Relaxed structures: Ge/Si0.625Ge0.375 on Si(110)

Each layer is strained to the substrate's lattice, and an alloy is one quasirandom cell.

A superlattice of the two layers (Ge88Si40), relaxed in r2SCAN:
128
Lattice="7.682 0 0 0 10.864 0 0 0 32.0067" pbc="T T T"
Ge 3.844 0.016 1.029
Ge 7.681 0.05 1.001
Ge 1.909 4.041 0.983
Ge 5.771 4.05 1.033
Ge 3.842 5.448 1.034
Ge 7.679 5.482 1.006
Ge 1.911 9.484 1.041
Ge 5.773 9.467 0.993
Ge 1.918 2.748 3.045
Ge 0 1.331 3.063
Ge 3.841 1.332 3.066
Ge 5.764 2.742 3.071
Ge 0.002 6.764 3.066
Ge 3.839 6.766 3.068
Ge 1.918 8.179 3.079
Ge 5.764 8.178 3.054
Ge 0.001 0.027 5.108
Ge 3.84 0.031 5.112
Ge 1.921 4.048 5.098
Ge 5.76 4.049 5.113
Ge 0 5.457 5.107
Ge 3.841 5.461 5.112
Ge 1.921 9.482 5.119
Ge 5.76 9.482 5.101
Ge 1.92 2.745 7.148
Ge 5.761 8.175 7.146
Ge 0 1.335 7.152
Ge 3.841 1.335 7.156
Ge 5.761 2.745 7.157
Ge 0 6.764 7.151
Ge 3.841 6.764 7.155
Ge 1.92 8.174 7.157
Ge 0 0.029 9.196
Ge 3.841 0.028 9.198
Ge 1.92 4.048 9.196
Ge 5.762 4.049 9.201
Ge 0 5.46 9.197
Ge 3.841 5.459 9.199
Ge 1.92 9.482 9.195
Ge 5.762 9.483 9.188
Ge 0 1.331 11.244
Ge 3.841 1.331 11.243
Ge 1.92 2.742 11.243
Ge 5.762 2.742 11.244
Ge -0.001 6.768 11.24
Ge 3.841 6.768 11.24
Ge 1.92 8.178 11.236
Ge 5.761 8.18 11.233
Ge -0.001 0.032 13.294
Ge 3.841 0.032 13.292
Ge 5.761 4.047 13.288
Ge 1.92 4.05 13.287
Ge 3.842 5.461 13.283
Ge 7.681 5.462 13.285
Ge 1.92 9.48 13.279
Ge 5.761 9.478 13.28
Ge 0.002 1.34 15.343
Ge 3.838 1.339 15.339
Ge 5.761 2.764 15.349
Ge 0.002 6.744 15.346
Ge 3.839 6.743 15.343
Ge 1.921 8.17 15.316
Ge 5.761 8.167 15.32
Ge 1.921 2.769 15.35
Si 0.004 0.037 17.331
Si 3.836 0.042 17.327
Si 1.921 4.081 17.347
Si 5.76 4.092 17.332
Si 0.003 5.411 17.328
Si 3.838 5.415 17.325
Ge 1.922 9.524 17.328
Ge 5.76 9.545 17.316
Si 3.847 1.39 19.237
Si 7.676 1.387 19.239
Si 5.765 2.728 19.243
Si 0.02 6.764 19.236
Si 3.82 6.766 19.234
Si 1.917 8.102 19.234
Si 1.917 2.718 19.27
Ge 5.764 8.125 19.284
Ge 3.865 0.007 21.186
Ge 7.66 0.038 21.214
Si 1.909 4.02 21.226
Si 5.77 4.041 21.182
Ge 0.003 5.43 21.215
Ge 3.835 5.396 21.186
Ge 1.912 9.467 21.174
Si 5.772 9.477 21.244
Si 0.025 1.365 23.204
Ge 3.814 1.362 23.201
Si 1.896 2.747 23.193
Ge 5.787 2.753 23.189
Ge 3.872 6.758 23.2
Si 7.654 6.762 23.204
Ge 1.896 8.134 23.191
Si 5.787 8.154 23.175
Si 0.004 0.056 25.144
Si 1.912 4.073 25.141
Si 7.681 5.433 25.143
Ge 5.769 9.528 25.125
Si 3.84 0.031 25.164
Si 5.768 4.092 25.168
Si 3.84 5.407 25.162
Ge 1.915 9.524 25.177
Si 3.848 1.389 27.066
Si 7.676 1.388 27.066
Si 1.916 2.723 27.081
Si 5.767 2.729 27.076
Si 0.022 6.762 27.07
Si 3.818 6.762 27.069
Si 1.916 8.103 27.083
Ge 5.766 8.124 27.114
Ge 3.865 0.006 29.014
Ge 7.662 0.035 29.036
Si 1.91 4.018 29.045
Si 5.77 4.044 29.013
Ge 0.005 5.426 29.046
Ge 3.834 5.395 29.023
Ge 1.913 9.47 29.02
Si 5.772 9.483 29.073
Si 0.023 1.362 31.018
Ge 3.817 1.361 31.023
Si 1.895 2.724 30.997
Ge 5.788 2.734 31.001
Ge 3.874 6.779 31.019
Si 7.652 6.782 31.017
Ge 1.896 8.136 31.036
Si 5.788 8.161 31.005
